Relaxed surfaces of K3As (P63/mmc)

Miller indices refer to the conventional cell with roughly a = 5.7 Å, c = 10.1 Å. A slab's termination, or an adsorbate's site, needn't be the most stable one. Unless it was free, the lattice is the bulk crystal's, which may come from another functional.

A (10-10) slab (6 As and 18 K atoms), relaxed in r2SCAN+rVV10:
24
Lattice="5.7484 0 0 0 10.165 0 0 0 30.4949" pbc="T T F"
K 0 2.541 7.777
K 2.874 5.841 9.305
K 2.874 9.406 9.305
As 2.874 2.541 9.567
As 0 7.624 10.874
K 0 0.812 11.1
K 0 4.27 11.1
K 2.874 7.624 12.604
K 2.874 2.541 12.845
K 0 5.906 14.393
K 0 9.341 14.393
As 0 2.541 14.534
As 2.874 7.624 15.961
K 2.874 0.824 16.102
K 2.874 4.259 16.102
K 0 7.624 17.65
K 0 2.541 17.891
K 2.874 5.895 19.395
K 2.874 9.353 19.395
As 2.874 2.541 19.621
As 0 7.624 20.927
K 0 0.759 21.19
K 0 4.324 21.19
K 2.874 7.624 22.717

A (10-10) slab (6 As and 18 K atoms), relaxed in r2SCAN+rVV10 with the first 8 atoms held:
24
Lattice="5.7484 0 0 0 10.165 0 0 0 28.8355" pbc="T T F"
K 2.874 2.541 12.758
K 2.874 7.624 12.758
As 0 2.541 14.418
K 0 5.912 14.418
K 0 9.336 14.418
K 2.874 0.829 16.077
K 2.874 4.253 16.077
As 2.874 7.624 16.077
K 0 7.624 7.41
K 0 2.541 7.657
As 2.874 2.541 9.541
K 2.874 5.78 9.49
K 2.874 9.468 9.49
As 0 7.624 10.766
K 0 0.851 11.092
K 0 4.231 11.092
K 0 7.624 17.593
K 0 2.541 17.923
As 2.874 2.541 19.581
K 2.874 5.939 19.646
K 2.874 9.309 19.646
As 0 7.624 20.667
K 0 0.675 21.316
K 0 4.407 21.316

A (0001) slab (4 As and 12 K atoms), relaxed in r2SCAN+rVV10:
16
Lattice="5.7484 0 0 -2.8742 4.9783 0 0 0 34.2317" pbc="T T F"
K 2.874 1.659 7.756
K 0 0 9.474
As 0 3.319 9.483
K 2.874 1.659 11.218
K 0 3.319 12.857
K 0 0 14.572
As 2.874 1.659 14.581
K 0 3.319 16.285
K 2.874 1.659 17.947
K 0 0 19.66
As 0 3.319 19.651
K 2.874 1.659 21.375
K 0 3.319 23.014
As 2.874 1.659 24.748
K 0 0 24.758
K 0 3.319 26.476

A (10-11) slab (6 As and 18 K atoms), relaxed in r2SCAN+rVV10:
24
Lattice="5.7484 0 0 2.8742 11.3186 0 0 0 28.2118" pbc="T T F"
K 5.749 2.581 8.077
K 5.75 10.747 8.197
K 2.874 6.975 8.408
As 5.748 5.395 9.601
As 2.876 10.777 9.851
K 2.874 4.358 10.78
K 5.749 8.382 10.758
K 5.748 2.309 11.769
K 2.874 0.17 12.183
K 2.875 9.118 12.765
K 5.748 5.485 13.039
As 2.874 3.093 13.862
As 5.749 8.597 14.35
K 2.874 6.205 15.173
K 5.748 2.571 15.447
K 2.874 0.201 16.028
K 2.874 9.38 16.443
K 5.749 7.331 17.431
K 2.874 3.307 17.454
As 5.747 0.912 18.36
As 2.875 6.294 18.611
K 5.748 4.714 19.803
K 2.873 0.942 20.015
K 2.873 9.108 20.135

A (21-30) slab (12 As and 36 K atoms), relaxed in r2SCAN+rVV10 with the first 18 atoms held:
48
Lattice="10.165 0 0 0 15.2089 0 0 0 26.8497" pbc="T T F"
K 2.541 10.864 11.543
K 7.624 10.864 11.543
As 2.541 7.604 12.17
K 5.912 7.604 12.17
K 9.336 7.604 12.17
K 0.829 4.345 12.798
K 4.253 4.345 12.798
As 7.624 4.345 12.798
K 2.541 1.086 13.425
K 7.624 1.086 13.425
As 2.541 13.036 14.052
K 5.912 13.036 14.052
K 9.336 13.036 14.052
K 0.829 9.777 14.679
K 4.253 9.777 14.679
As 7.624 9.777 14.679
K 2.541 6.518 15.306
K 7.624 6.518 15.306
K 2.541 0.093 7.739
K 5.841 12.254 8.345
K 9.406 12.254 8.345
As 2.541 12.125 8.653
K 0.672 9.07 8.789
K 4.411 9.07 8.789
As 7.624 8.887 9.177
K 7.624 5.73 9.419
K 2.541 5.268 9.604
K 5.826 1.982 10.289
K 9.421 1.982 10.289
As 2.541 2.136 10.406
As 7.624 14.197 10.822
K 0.852 14.08 10.995
K 4.23 14.08 10.995
K 5.935 3.302 15.855
K 9.313 3.302 15.855
As 2.541 3.185 16.027
As 7.624 0.037 16.443
K 0.744 0.191 16.561
K 4.339 0.191 16.561
K 7.624 12.114 17.245
K 2.541 11.651 17.431
As 2.541 8.495 17.672
K 5.754 8.312 18.061
K 9.493 8.312 18.061
As 7.624 5.257 18.197
K 0.759 5.128 18.505
K 4.324 5.128 18.505
K 7.624 2.08 19.11
